Relaxed surfaces of Zn3CdHg4PbSn3O16 (P2)

Miller indices refer to the conventional cell with roughly a = 6.5 Å, b = 6.4 Å, c = 9.1 Å, beta = 88.3°. A slab's termination, or an adsorbate's site, needn't be the most stable one. Unless it was free, the lattice is the bulk crystal's, which may come from another functional.

A (001) slab (4 Cd, 16 Hg, 64 O, 4 Pb, 12 Sn and 12 Zn atoms), relaxed in r2SCAN with the first 58 atoms held:
112
Lattice="9.1407 0 0 0.2121 9.1383 0 0 0 32.6161" pbc="T T F"
Hg 6.903 0.004 11.747
Hg 2.439 4.573 11.747
O 3.318 0.939 12.671
O 7.994 5.508 12.671
O 5.979 3.608 12.837
O 1.515 8.178 12.837
Zn 1.05 1.086 12.865
O 0.968 3.273 12.948
Sn 8.013 3.397 12.868
Zn 5.726 5.655 12.865
O 5.645 7.842 12.948
Sn 3.549 7.966 12.868
O 8.093 1.334 12.999
O 3.629 5.904 12.999
Hg 4.578 2.313 13.942
Hg 9.255 6.882 13.942
O 8.192 3.313 14.942
O 3.728 7.882 14.942
O 0.989 1.268 14.962
O 5.665 5.837 14.962
Zn 8.057 1.109 15.125
Pb 1.258 3.39 15.125
Zn 3.592 5.679 15.125
Pb 5.935 7.959 15.125
O 5.851 1.025 15.308
O 3.386 3.61 15.288
O 1.387 5.594 15.308
O 8.062 8.179 15.288
Hg 2.258 0.046 16.308
Hg 6.935 4.615 16.308
O 7.831 1.078 17.251
O 1.382 3.677 17.302
O 3.367 5.648 17.251
O 6.058 8.246 17.302
Sn 5.771 1.206 17.382
O 5.607 3.245 17.413
Zn 3.566 3.545 17.385
Sn 1.306 5.775 17.382
O 1.142 7.814 17.413
Zn 8.243 8.114 17.385
O 3.661 1.274 17.579
O 8.338 5.843 17.579
Hg 9.189 2.237 18.503
Hg 4.725 6.806 18.503
O 5.6 1.274 19.462
O 3.59 3.326 19.471
O 1.136 5.843 19.462
O 8.266 7.895 19.471
Sn 3.505 1.294 19.674
Cd 5.83 3.592 19.674
Sn 8.182 5.863 19.674
Cd 1.366 8.161 19.674
O 1.472 1.256 19.877
O 8.152 3.768 19.886
O 6.148 5.825 19.877
O 3.688 8.337 19.886
Hg 7.107 0.202 20.845
Hg 2.643 4.771 20.845
O 0.779 7.433 7.67
Hg 2.29 8.708 7.904
O 5.984 8.151 7.97
O 5.289 2.885 8.147
O 1.414 3.562 8.098
O 3.131 5.538 8.283
O 7.67 0.771 8.437
Sn 5.636 0.956 8.412
Zn 3.461 3.559 8.417
Sn 1.12 5.528 8.427
Zn 7.918 7.786 8.355
O 3.448 0.909 8.456
O 8.217 5.648 8.516
Hg 9.075 2.233 8.618
Hg 4.719 6.794 9.269
O 5.344 1.062 10.424
O 3.445 3.128 10.406
O 0.968 5.783 10.445
O 8.048 7.664 10.389
Cd 5.709 3.384 10.491
Sn 3.255 1.108 10.612
Sn 7.966 5.617 10.577
O 1.247 1.065 10.671
O 5.92 5.621 10.729
Cd 1.07 8.047 10.677
O 7.978 3.562 10.775
O 3.457 8.128 10.772
O 3.516 1.163 21.765
O 8.248 5.733 21.763
Zn 5.82 5.855 21.803
Sn 8.191 3.623 21.945
Zn 1.345 1.339 21.973
O 8.315 1.56 22.049
O 1.134 3.494 22.047
Sn 3.744 8.252 21.985
O 1.686 8.393 21.976
O 6.181 3.914 22.064
O 3.815 6.165 22.095
O 5.876 7.911 22.069
Hg 0.51 6.931 23.131
Hg 4.973 2.503 23.944
Zn 8.354 1.008 24.013
O 3.615 3.959 24.027
O 3.953 8.15 24.042
O 8.358 3.676 24.077
O 1.095 1.576 24.164
Pb 1.507 3.609 24.179
Zn 3.642 6.011 24.166
Pb 6.087 8.218 24.217
O 8.187 8.208 24.297
O 6.376 1.151 24.437
O 1.691 5.669 24.56
Hg 6.974 4.967 24.681
O 5.526 6.261 25.062

A (001) slab (2 Cd, 8 Hg, 32 O, 2 Pb, 6 Sn and 6 Zn atoms), relaxed in r2SCAN with the first 28 atoms held:
56
Lattice="6.3881 0 0 0 6.538 0 0 0 31.6734" pbc="T T F"
O 1.647 3.029 11.728
O 1.598 0.26 11.894
Zn 6.345 1.51 11.922
Sn 3.17 1.568 11.925
O 4.724 2.98 12.005
O 4.701 0.183 12.056
Hg 1.546 4.891 12.999
O 3.356 1.637 13.999
O 6.172 1.594 14.019
Zn 4.837 0 14.182
Pb 4.843 3.269 14.182
O 6.172 4.944 14.345
O 3.356 4.901 14.365
Hg 1.546 1.647 15.365
O 4.701 6.355 16.308
O 4.724 3.558 16.359
Sn 3.17 4.97 16.439
Zn 6.345 5.028 16.443
O 1.598 6.278 16.47
O 1.647 3.509 16.636
Hg 4.822 1.598 17.56
O 0.13 4.892 18.528
O 3.002 4.896 18.519
Cd 1.505 0.142 18.731
Sn 1.524 3.411 18.731
O 0.13 1.93 18.935
O 3.002 1.926 18.943
Hg 4.822 5.225 19.903
O 4.814 3.502 7.19
O 1.645 5.911 7.246
Zn 0.041 4.725 7.486
O 4.799 6.019 7.481
Hg 4.776 1.506 7.64
O 1.696 3.285 7.587
Sn 3.221 4.711 7.553
O 0.191 4.64 9.531
Cd 1.497 6.483 9.547
Sn 1.527 3.084 9.646
O 2.972 4.662 9.577
O 0.102 1.645 9.802
O 3.013 1.636 9.842
Hg 4.855 4.965 10.804
O 1.661 3.363 20.831
Zn 6.237 1.796 20.867
Sn 3.13 1.878 21.017
O 1.488 0.62 21.072
O 4.658 0.484 21.191
O 4.775 3.178 21.283
Hg 1.563 5.154 22.263
O 3.139 1.874 23.14
Zn 4.685 0.144 23.247
O 6.1 5.261 23.415
Pb 4.701 3.633 23.485
O 3.329 5.291 23.578
Hg 1.232 1.66 23.738
O 5.66 1.68 24.087

A (110) slab (3 Cd, 12 Hg, 48 O, 3 Pb, 9 Sn and 9 Zn atoms), relaxed in r2SCAN with the first 30 atoms held:
84
Lattice="9.1025 0 0 -0.2043 9.1385 0 0 0 28.1817" pbc="T T F"
Hg 7.869 2.231 11.836
Hg 3.222 6.977 11.778
O 2.279 1.354 12.766
O 4.284 3.369 12.76
O 6.816 5.797 12.795
O 8.785 7.845 12.818
Cd 4.551 1.052 12.932
Zn 6.686 7.979 12.929
Sn 2.207 3.387 12.978
Pb -0.102 5.722 13.034
O 0.132 3.52 13.107
O 2.083 5.481 13.104
O 6.824 0.879 13.23
O 4.606 7.956 13.193
Hg 1.03 9.068 14.086
Hg 5.677 4.437 14.261
O 2.119 3.465 15.043
O 4.819 0.828 15.244
O 0.113 5.457 15.152
Sn 4.449 7.868 15.23
O 6.54 8.07 15.204
Sn 6.895 1.045 15.267
Zn 0 3.381 15.314
Zn 2.212 5.565 15.288
O 4.292 5.83 15.271
O 8.971 1.172 15.403
O 6.983 3.108 15.392
O 2.358 7.837 15.431
Hg 3.426 2.304 16.346
Hg 7.869 6.697 16.404
O 1.813 0.759 7.671
Hg 3.239 2.129 7.999
O 2.264 6.046 8.226
O 3.958 8.121 8.174
O 6.73 1.379 8.293
O 8.686 3.147 8.326
Cd 4.531 5.962 8.34
Pb 8.771 1.009 8.478
Sn 2.003 8.007 8.531
Zn 6.71 3.389 8.605
O 4.523 3.551 8.56
Hg 0.879 4.64 8.561
O 6.616 5.394 8.645
O -0.05 8.05 8.567
Hg 5.391 9.039 9.691
O 1.932 8.267 10.532
O 0.145 0.966 10.553
O 4.206 1.414 10.605
Sn 4.377 3.484 10.691
O 6.469 3.567 10.699
O 4.626 5.547 10.661
Sn 6.745 5.707 10.656
Zn 2.133 1.185 10.843
O 8.792 5.828 10.821
O 6.763 7.785 10.812
Zn 8.899 7.969 10.756
O 2.33 3.361 10.863
O 4.301 7.849 17.341
O 7.03 1.148 17.389
Zn 6.896 3.267 17.359
O 2.242 5.808 17.385
O 8.997 3.171 17.478
Cd 4.522 5.572 17.525
O 2.256 0.85 17.609
Pb 0.086 1.029 17.557
Sn 2.259 7.86 17.576
O 0.135 7.996 17.611
O 4.884 3.28 17.766
O 6.823 5.234 17.758
Hg 1.219 4.474 18.872
O 2.009 8.102 19.592
Hg 5.596 8.95 19.589
Zn 2.451 0.969 19.698
Sn 4.539 3.261 19.738
Sn 6.871 5.556 19.732
Zn 0.068 7.648 19.68
O 0.283 0.828 19.83
O 7.058 7.57 19.78
O 2.569 3.027 19.933
O 4.84 5.3 19.862
O 4.458 1.254 20.042
O 8.827 5.688 20.088
Hg 8.018 2.187 20.311
O 6.557 3.544 20.466

A (010) slab (2 Cd, 8 Hg, 32 O, 2 Pb, 6 Sn and 6 Zn atoms), relaxed in r2SCAN with the first 28 atoms held:
56
Lattice="6.538 0 0 0.2844 9.0981 0 0 0 25.8666" pbc="T T F"
O 4.896 4.337 10.428
O 1.926 4.761 10.428
Sn 4.97 2.257 10.596
Sn 1.852 6.841 10.596
O 4.901 0.183 10.782
O 1.921 8.915 10.782
O 6.355 2.126 12.127
O 3.558 2.177 12.15
O 3.264 6.921 12.15
O 0.467 6.972 12.127
Hg 1.598 3.378 12.248
Hg 5.225 5.72 12.248
Zn 0 0 12.263
Pb 3.269 0 12.269
O 4.944 0.163 13.598
O 1.878 8.935 13.598
Zn 5.028 2.26 13.771
Zn 1.794 6.838 13.771
O 4.892 4.346 13.944
O 1.93 4.752 13.944
Cd 0.142 4.549 15.32
Sn 3.411 4.549 15.339
Hg 1.647 1.183 15.36
O 6.278 2.288 15.412
O 0.545 6.81 15.412
Hg 5.175 7.915 15.36
O 3.509 2.454 15.462
O 3.314 6.644 15.462
O 3.989 0.169 7.298
O 2.833 8.929 7.298
O 4.786 4.056 7.525
O 2.036 5.042 7.525
Zn 4.545 2.105 7.638
Zn 2.277 6.993 7.638
Cd 0.142 4.549 8.515
Hg 1.473 1.052 8.876
O 6.16 2.118 8.902
O 0.662 6.98 8.902
Hg 5.35 8.047 8.876
Sn 3.411 4.549 8.957
O 3.337 2.433 9.223
O 3.485 6.665 9.223
O 4.914 4.38 16.8
O 1.909 4.719 16.8
Sn 4.929 2.308 17.01
Sn 1.893 6.79 17.01
O 4.764 0.191 17.228
O 2.059 8.907 17.228
Zn 0 0 18.072
Hg 1.666 2.841 18.235
Hg 5.156 6.257 18.235
O 6.365 1.949 18.44
O 0.457 7.149 18.44
O 3.627 2.354 18.554
O 3.195 6.744 18.554
Pb 3.269 0 18.956
